Relaxed structures: P4/nmm PbClF(001) on P42/mnm ZnF2(110)

5 cells of PbClF(001) on 4 of ZnF2(110), with [2-10] along [1-12]; the film is strained by +2.5% and −3.1% in the plane and +0.7% along its normal. The learned potential PET-MAD placed the film on the substrate, for up to three pairs of terminations. DFT then relaxed up to 6 Å on each side of the interface, with the rest of the substrate held and the rest of the film rigid, and the same atoms of each slab alone.

The interface (30 Cl, 126 F, 30 Pb and 48 Zn atoms), relaxed in r2SCAN+rVV10:
234
Lattice="6.264 6.6227 0 -6.264 6.6227 0 0 0 53.76" pbc="T T F"
F -6.263 6.622 6.645
F -3.13 6.622 6.645
F 0.002 6.622 6.645
F 3.134 6.622 6.645
F -1.562 2.089 7.801
F 1.57 2.089 7.801
F -1.564 4.542 7.813
F 1.568 4.542 7.813
Zn -4.696 6.626 7.782
Zn -1.564 6.626 7.782
Zn 1.568 6.626 7.782
Zn 4.7 6.626 7.782
F -1.562 8.712 7.801
F 1.57 8.712 7.801
F -1.564 11.164 7.813
F 1.568 11.164 7.813
Zn -3.128 3.315 8.016
Zn 0.004 3.315 8.016
Zn 3.136 3.315 8.016
Zn 0.004 9.938 8.016
F 0 0.009 9.217
F -3.132 6.632 9.217
F 0 6.632 9.217
F 3.132 6.632 9.217
F 0.001 3.308 9.981
F -3.131 9.93 9.981
F 0.001 9.93 9.981
F 3.133 9.93 9.981
Zn -6.263 6.622 11.213
Zn -3.131 6.622 11.213
Zn 0.001 6.622 11.213
Zn 3.133 6.622 11.213
Zn -1.565 3.31 11.294
Zn 1.567 3.31 11.294
F -4.696 5.313 11.258
F -1.564 5.313 11.258
F 1.568 5.313 11.258
F 4.7 5.313 11.258
F -4.696 7.931 11.261
F -1.564 7.931 11.261
F 1.568 7.931 11.261
F 4.7 7.931 11.261
Zn -1.565 9.933 11.294
Zn 1.567 9.933 11.294
F -3.132 3.311 12.56
F 0 3.311 12.56
F 3.132 3.311 12.56
F 0 9.934 12.56
F 0 0 13.26
F -3.132 6.623 13.26
F 0 6.623 13.26
F 3.132 6.623 13.26
F -1.566 2.005 14.566
F 1.566 2.005 14.566
Zn -3.132 3.311 14.566
Zn 0 3.311 14.566
Zn 3.132 3.311 14.566
F -1.566 4.617 14.566
F 1.566 4.617 14.566
Zn -4.698 6.623 14.566
Zn -1.566 6.623 14.566
Zn 1.566 6.623 14.566
Zn 4.698 6.623 14.566
F -1.566 8.628 14.566
F 1.566 8.628 14.566
Zn 0 9.934 14.566
F -1.566 11.24 14.566
F 1.566 11.24 14.566
F 0 0 15.872
F -3.132 6.623 15.872
F 0 6.623 15.872
F 3.132 6.623 15.872
F -3.132 3.311 16.571
F 0 3.311 16.571
F 3.132 3.311 16.571
F 0 9.934 16.571
Zn 0 0 17.877
Zn -1.566 3.311 17.877
Zn 1.566 3.311 17.877
F -4.698 5.317 17.877
F -1.566 5.317 17.877
F 1.566 5.317 17.877
F 4.698 5.317 17.877
Zn -3.132 6.623 17.877
Zn 0 6.623 17.877
Zn 3.132 6.623 17.877
F -4.698 7.929 17.877
F -1.566 7.929 17.877
F 1.566 7.929 17.877
F 4.698 7.929 17.877
Zn -1.566 9.934 17.877
Zn 1.566 9.934 17.877
F -3.132 3.311 19.183
F 0 3.311 19.183
F 3.132 3.311 19.183
F 0 9.934 19.183
F 0 0 19.882
F -3.132 6.623 19.882
F 0 6.623 19.882
F 3.132 6.623 19.882
Zn -1.566 6.623 21.104
F -1.555 1.993 21.204
F 1.559 2.005 21.179
Zn 0.008 3.314 21.222
Zn 3.123 3.309 21.224
F -1.563 4.607 21.166
F 1.575 4.619 21.177
Zn -4.728 6.626 21.171
Zn 1.596 6.62 21.172
F -1.569 8.64 21.168
F 1.565 8.624 21.186
Zn -0.004 9.942 21.174
Zn 3.136 9.927 21.175
F 1.566 11.245 21.182
F -1.578 11.253 21.206
Zn 4.699 6.623 21.262
F -0.018 6.582 22.414
F -3.115 6.658 22.411
F -6.233 6.633 22.555
F 3.103 6.614 22.556
F -3.099 3.326 23.159
F 0.032 3.345 23.221
F 3.094 3.273 23.227
F -0.018 9.923 23.157
Zn -3.104 6.646 24.349
F -4.589 5.359 24.445
Zn -0.029 6.598 24.352
F 1.459 7.879 24.444
Zn -1.6 3.276 24.543
F -1.577 5.361 24.545
F 4.669 5.38 24.525
F -1.558 7.887 24.523
F 4.733 7.859 24.536
Zn 1.57 9.931 24.451
Zn -1.525 9.966 24.53
Zn 3.1 6.664 24.615
Zn 0.035 13.198 24.615
Zn 1.564 3.311 24.677
F 1.475 5.355 24.698
F -4.604 7.888 24.706
F 3.048 9.696 25.711
F 0.086 10.167 25.707
F -0.104 3.175 25.78
F 3.246 3.465 25.767
Cl 2.862 6.908 27.064
Cl 0.255 12.9 27.061
Cl -2.18 4.868 27.559
Cl -0.965 8.28 27.553
Cl 1.551 3.254 27.939
Pb 4.047 4.502 28.337
Pb -0.953 2.018 28.368
Pb 1.558 9.889 28.359
Pb 0.275 5.894 28.609
Pb -3.421 7.252 28.613
F 4.678 6.571 29.814
F -0.254 10.569 29.834
F -4.151 5.223 29.912
F 1.006 7.933 29.904
F 3.365 9.233 29.854
F 0.815 1.261 29.999
F -0.403 3.936 30.048
F 2.325 5.302 30.002
F -2.728 9.215 30.049
F -1.563 6.593 30.099
Pb 1.567 3.279 31.426
Pb 2.865 7.252 31.402
Pb 0.257 12.547 31.393
Pb -2.234 4.585 31.502
Pb -0.897 8.591 31.503
Cl -0.941 1.952 32.505
Cl 4.07 4.601 32.505
Cl 0.311 5.925 32.505
Cl -3.447 7.25 32.505
Cl 1.564 9.899 32.505
Cl 1.564 3.283 34.655
Cl -2.194 4.608 34.655
Cl 2.817 7.257 34.655
Cl -0.941 8.581 34.655
Cl 0.312 12.555 34.655
Pb -0.942 1.956 35.711
Pb 4.069 4.605 35.711
Pb 0.31 5.93 35.711
Pb -3.448 7.254 35.711
Pb 1.563 9.903 35.711
F 0.94 1.292 37.214
F -0.314 3.939 37.193
F -4.073 5.263 37.193
F 2.192 5.266 37.214
F -1.566 6.59 37.214
F 4.697 6.588 37.193
F 0.939 7.912 37.193
F -2.82 9.237 37.193
F 3.445 9.239 37.214
F -0.313 10.564 37.214
Pb 1.564 3.278 38.694
Pb -2.195 4.603 38.694
Pb 2.816 7.252 38.694
Pb -0.942 8.576 38.694
Pb 0.311 12.55 38.694
Cl -0.941 1.952 39.75
Cl 4.07 4.601 39.75
Cl 0.311 5.925 39.75
Cl -3.447 7.25 39.75
Cl 1.564 9.899 39.75
Cl 1.564 3.283 41.9
Cl -2.194 4.608 41.9
Cl 2.817 7.257 41.9
Cl -0.941 8.581 41.9
Cl 0.312 12.555 41.9
Pb -0.943 1.961 42.972
Pb 4.069 4.61 42.972
Pb 0.31 5.935 42.972
Pb -3.448 7.259 42.972
Pb 1.563 9.908 42.972
F -0.312 3.948 44.449
F -4.07 5.273 44.449
F 4.699 6.597 44.449
F 0.941 7.921 44.449
F -2.818 9.246 44.449
F 0.942 1.302 44.481
F 2.194 5.276 44.481
F -1.564 6.6 44.481
F 3.447 9.249 44.481
F -0.311 10.574 44.481
Pb 1.555 3.272 45.966
Pb -2.203 4.597 45.966
Pb 2.808 7.246 45.966
Pb -0.95 8.571 45.966
Pb 0.303 12.544 45.966
Cl -0.939 1.968 47.072
Cl 4.072 4.617 47.072
Cl 0.314 5.942 47.072
Cl -3.445 7.266 47.072
Cl 1.567 9.915 47.072

The strained slab of P4/nmm PbClF(001) alone (30 Cl, 30 F and 30 Pb atoms), relaxed in r2SCAN+rVV10:
90
Lattice="6.264 6.6227 0 -6.264 6.6227 0 0 0 33.6" pbc="T T F"
Cl 1.563 3.272 6.978
Cl -2.203 4.599 6.971
Cl 2.816 7.251 6.97
Cl -0.936 8.57 6.973
Cl 0.305 12.548 6.976
Pb -0.947 1.94 8.063
Pb 4.064 4.586 8.062
Pb 0.307 5.909 8.06
Pb -3.451 7.237 8.062
Pb 1.56 9.889 8.064
F -0.323 3.938 9.537
F -4.075 5.262 9.542
F 4.692 6.586 9.544
F 0.936 7.917 9.544
F -2.819 9.238 9.54
F 0.938 1.282 9.559
F 2.189 5.256 9.557
F -1.562 6.584 9.555
F 3.441 9.229 9.555
F -0.316 10.559 9.559
Pb 1.559 3.271 11.035
Pb -2.197 4.596 11.035
Pb 2.814 7.246 11.038
Pb -0.944 8.572 11.038
Pb 0.311 12.544 11.038
Cl -0.943 1.947 12.101
Cl 4.068 4.596 12.101
Cl 0.31 5.921 12.101
Cl -3.449 7.245 12.101
Cl 1.562 9.894 12.101
Cl 1.562 3.278 14.25
Cl -2.196 4.603 14.25
Cl 2.815 7.252 14.25
Cl -0.943 8.577 14.25
Cl 0.31 12.55 14.25
Pb -0.944 1.951 15.306
Pb 4.067 4.601 15.306
Pb 0.308 5.925 15.306
Pb -3.45 7.25 15.306
Pb 1.561 9.899 15.306
F 0.938 1.287 16.809
F -0.316 3.934 16.788
F -4.074 5.259 16.788
F 2.191 5.261 16.809
F -1.568 6.585 16.809
F 4.695 6.583 16.788
F 0.937 7.908 16.788
F -2.822 9.232 16.788
F 3.443 9.235 16.809
F -0.315 10.559 16.809
Pb 1.562 3.273 18.289
Pb -2.197 4.598 18.289
Pb 2.814 7.247 18.289
Pb -0.944 8.572 18.289
Pb 0.309 12.545 18.289
Cl -0.943 1.947 19.345
Cl 4.068 4.596 19.345
Cl 0.31 5.921 19.345
Cl -3.449 7.245 19.345
Cl 1.562 9.894 19.345
Cl 1.562 3.278 21.495
Cl -2.196 4.603 21.495
Cl 2.815 7.252 21.495
Cl -0.943 8.577 21.495
Cl 0.31 12.55 21.495
Pb -0.945 1.956 22.567
Pb 4.067 4.605 22.567
Pb 0.308 5.93 22.567
Pb -3.45 7.255 22.567
Pb 1.561 9.903 22.567
F -0.314 3.943 24.044
F -4.072 5.268 24.044
F 4.697 6.592 24.044
F 0.939 7.917 24.044
F -2.82 9.241 24.044
F 0.94 1.297 24.076
F 2.192 5.271 24.076
F -1.566 6.595 24.076
F 3.445 9.244 24.076
F -0.313 10.569 24.076
Pb 1.554 3.268 25.561
Pb -2.205 4.592 25.561
Pb 2.806 7.242 25.561
Pb -0.952 8.566 25.561
Pb 0.301 12.54 25.561
Cl -0.941 1.963 26.668
Cl 4.07 4.612 26.668
Cl 0.312 5.937 26.668
Cl -3.447 7.262 26.668
Cl 1.565 9.911 26.668
